Relaxed point defects in ScCuGe (P-62m)

Each is one defect in a periodic cell, named by the atoms that it adds and removes. Nearby atoms may have rearranged, and its site needn't be the most stable one. Unless it was free, the lattice is the bulk crystal's, which may come from another functional.

One Sc vacancy (Cu18Ge18Sc17), relaxed in r2SCAN:
53
Lattice="6.4978 0 -7.9243 -3.2489 5.6273 -7.9243 3.2489 5.6273 7.9243" pbc="T T T"
Ge 3.204 5.627 -13.869
Cu 2.455 4.261 -11.889
Cu 4.826 5.627 -11.884
Cu 2.455 6.994 -11.889
Sc 4.661 3.226 -9.922
Sc 0.464 5.627 -9.91
Ge 3.257 5.627 -9.91
Sc 4.661 8.028 -9.922
Cu 2.473 4.269 -7.957
Cu 2.473 6.985 -7.957
Cu 5.709 1.368 -7.927
Ge 3.259 1.881 -7.925
Ge 0.001 3.806 -7.903
Cu -1.686 5.627 -7.938
Cu 4.816 5.627 -7.891
Ge 0.001 7.449 -7.903
Ge 3.259 9.373 -7.925
Cu 5.709 9.887 -7.927
Sc 1.396 2.517 -5.945
Sc 4.622 3.269 -5.941
Ge 3.078 5.627 -5.944
Sc 7.006 5.627 -5.94
Sc 4.622 7.985 -5.941
Sc 1.396 8.738 -5.945
Ge 3.249 1.882 -3.966
Ge 6.506 3.746 -3.97
Ge 0.014 3.807 -3.982
Cu 4.812 5.627 -4.014
Ge 0.014 7.448 -3.982
Ge 6.506 7.508 -3.97
Ge 3.249 9.373 -3.966
Cu 2.48 4.268 -3.925
Cu 2.48 6.986 -3.925
Sc 1.388 2.413 -1.979
Sc 4.64 3.193 -1.96
Sc 0.488 5.627 -1.969
Ge 3.286 5.627 -1.972
Sc 6.954 5.627 -1.985
Sc 4.64 8.062 -1.96
Sc 1.388 8.841 -1.979
Ge 0.012 3.748 0.018
Cu 2.479 4.253 -0.003
Cu 4.837 5.627 0.004
Cu 2.479 7.002 -0.003
Ge 0.012 7.507 0.018
Sc 1.418 2.327 1.987
Ge 3.293 5.627 1.98
Sc 6.937 5.627 1.983
Sc 1.418 8.927 1.987
Cu 2.475 4.251 3.955
Cu 4.825 5.627 3.97
Cu 2.475 7.004 3.955
Ge 3.232 5.627 5.931

One Cu vacancy (Cu17Ge18Sc18), relaxed in r2SCAN:
53
Lattice="6.4978 0 -7.9243 -3.2489 5.6273 -7.9243 3.2489 5.6273 7.9243" pbc="T T T"
Ge 3.297 5.627 -13.907
Cu 2.454 4.281 -11.898
Cu 4.823 5.627 -11.903
Cu 2.454 6.973 -11.898
Sc 4.642 3.221 -9.908
Ge 3.226 5.627 -9.902
Sc 4.642 8.034 -9.908
Sc 0.408 5.627 -9.843
Cu 5.703 1.355 -7.925
Ge 3.261 1.872 -7.925
Cu 2.461 4.248 -7.923
Cu 4.819 5.627 -7.93
Cu 2.461 7.006 -7.923
Ge 3.261 9.382 -7.925
Cu 5.703 9.9 -7.925
Sc 0.412 5.627 -5.999
Ge 3.232 5.627 -5.951
Sc 1.395 2.4 -5.947
Sc 4.641 3.215 -5.943
Sc 6.962 5.627 -5.947
Sc 4.641 8.04 -5.943
Sc 1.395 8.855 -5.947
Ge 3.251 1.872 -3.958
Ge 6.493 3.747 -3.961
Ge 0.001 3.752 -3.967
Cu 2.46 4.262 -3.968
Cu 4.823 5.627 -3.966
Cu 2.46 6.992 -3.968
Ge 0.001 7.503 -3.967
Ge 6.493 7.507 -3.961
Ge 3.251 9.383 -3.958
Sc 1.392 2.415 -1.984
Sc 4.643 3.22 -1.973
Sc 0.468 5.627 -1.984
Ge 3.247 5.627 -1.986
Sc 7.001 5.627 -1.982
Sc 4.643 8.035 -1.973
Sc 1.392 8.839 -1.984
Ge 3.25 1.898 0.002
Ge 0.006 3.744 0
Cu 2.471 4.273 -0.001
Cu 4.838 5.627 0.004
Cu 2.471 6.982 -0.001
Ge 0.006 7.511 0
Ge 3.25 9.357 0.002
Sc 1.393 2.417 1.985
Ge 3.244 5.627 1.989
Sc 7.002 5.627 1.984
Sc 1.393 8.838 1.985
Cu 2.453 4.278 3.979
Cu 4.831 5.627 3.979
Cu 2.453 6.976 3.979
Ge 3.298 5.627 5.982

One Ge vacancy (Cu18Ge17Sc18), relaxed in r2SCAN:
53
Lattice="6.4978 0 -7.9243 -3.2489 5.6273 -7.9243 3.2489 5.6273 7.9243" pbc="T T T"
Cu 2.481 4.297 -11.879
Cu 4.785 5.627 -11.879
Cu 2.481 6.957 -11.879
Sc 4.638 3.221 -9.903
Sc 0.471 5.627 -9.903
Ge 3.249 5.627 -9.91
Sc 4.638 8.033 -9.903
Cu 5.732 1.327 -7.936
Cu 2.454 4.25 -7.924
Cu -1.717 5.627 -7.936
Cu 4.839 5.627 -7.924
Cu 2.454 7.004 -7.924
Cu 5.732 9.928 -7.936
Ge 3.249 5.627 -5.953
Sc 1.37 2.373 -5.938
Sc 4.62 3.253 -5.949
Sc 0.507 5.627 -5.949
Sc 7.006 5.627 -5.938
Sc 4.62 8.002 -5.949
Sc 1.37 8.881 -5.938
Ge 3.268 1.867 -3.976
Ge 6.496 3.731 -3.976
Ge -0.017 3.764 -3.976
Cu 2.46 4.261 -3.962
Cu 4.826 5.627 -3.962
Cu 2.46 6.993 -3.962
Ge -0.017 7.491 -3.976
Ge 6.496 7.524 -3.976
Ge 3.268 9.387 -3.976
Sc 1.394 2.414 -2.009
Sc 4.63 3.234 -1.957
Sc 0.486 5.627 -1.957
Ge 3.249 5.627 -1.967
Sc 6.96 5.627 -2.009
Sc 4.63 8.02 -1.957
Sc 1.394 8.841 -2.009
Ge 3.227 1.874 0.013
Ge 0.01 3.732 0.013
Ge 6.51 3.769 0.013
Cu 2.452 4.247 0.025
Cu 4.843 5.627 0.025
Cu 2.452 7.008 0.025
Ge 0.01 7.522 0.013
Ge 6.51 7.485 0.013
Ge 3.227 9.38 0.013
Sc 1.243 2.153 1.977
Ge 3.249 5.627 1.987
Sc 7.26 5.627 1.977
Sc 1.243 9.101 1.977
Cu 2.447 4.238 3.93
Cu 4.854 5.627 3.93
Cu 2.447 7.017 3.93
Ge 3.249 5.627 5.93
